Relaxed point defects in Ag3IrRh2S6 (C2/m)

Each is one defect in a periodic cell, named by the atoms that it adds and removes. Nearby atoms may have rearranged, and its site needn't be the most stable one. Unless it was free, the lattice is the bulk crystal's, which may come from another functional.

One S vacancy (Ag18Ir6Rh12S35), relaxed in r2SCAN:
71
Lattice="0 10.6431 0 -7.1644 -15.9646 -7.1345 3.0727 47.8939 21.4011" pbc="T T T"
Ag -5.257 -5.322 -3.554
Ag -5.121 -1.756 -3.529
Ag -5.121 1.756 -3.529
S -2.073 3.506 -1.15
S -5.133 5.322 -1.181
S -2.073 7.137 -1.15
S -5.104 -1.753 -1.138
S -2.088 0 -1.145
S -5.104 1.753 -1.138
Ir -0.008 0 -0.002
Rh -3.102 1.733 0.033
Ir -0.022 3.538 0.021
Rh -6.131 3.551 0.029
Rh -3.088 5.322 0.012
Rh -6.131 7.093 0.029
Ir -0.022 7.106 0.021
Rh -3.102 8.91 0.033
Rh -6.081 10.643 0.029
S -4.092 3.553 1.237
S -1.041 5.322 1.208
S -4.092 7.09 1.237
S -1.021 8.893 1.218
S -1.021 12.394 1.218
Ag -4.089 10.643 1.873
Ag -0.847 8.872 3.59
Ag -0.847 12.415 3.59
Ag -4.1 14.408 3.603
Ag -0.982 15.965 3.597
Ag -4.1 17.521 3.603
S -4.083 21.286 5.868
S -4.088 14.218 5.972
S -0.971 15.965 5.99
S -4.088 17.711 5.972
S -0.997 19.51 5.964
S -0.997 23.062 5.964
Ir -2.019 17.73 7.143
Rh -5.111 19.526 7.126
Ir -2.051 21.286 7.131
Rh -5.111 23.046 7.126
Ir -2.019 24.843 7.143
S -3.07 19.512 8.306
S 0.003 21.286 8.348
S -3.07 23.06 8.306
S 0.015 24.827 8.365
S -3.036 26.608 8.351
S 0.015 28.388 8.365
Ag -0.165 24.797 10.731
Ag -2.932 26.608 10.731
Ag -0.165 28.419 10.731
Ag -3.057 30.106 10.696
Ag 0.084 31.929 10.732
Ag -3.057 33.752 10.696
S -3.072 30.149 13.086
S 0.017 31.929 13.114
S -3.072 33.71 13.086
S -0.017 35.479 13.095
S -3.076 37.251 13.111
S -0.017 39.023 13.095
Rh -1.022 33.71 14.295
Rh -1.027 37.251 14.296
Rh -1.022 40.792 14.295
Rh 2.053 42.572 14.329
S -2.063 35.477 15.485
S 1.042 37.251 15.464
S -2.063 39.024 15.485
S 1.02 40.772 15.503
S -2.066 42.572 15.471
S 1.02 44.373 15.503
Ag 0.977 40.62 17.871
Ag 0.977 44.525 17.871
Ag 0.974 47.894 17.855
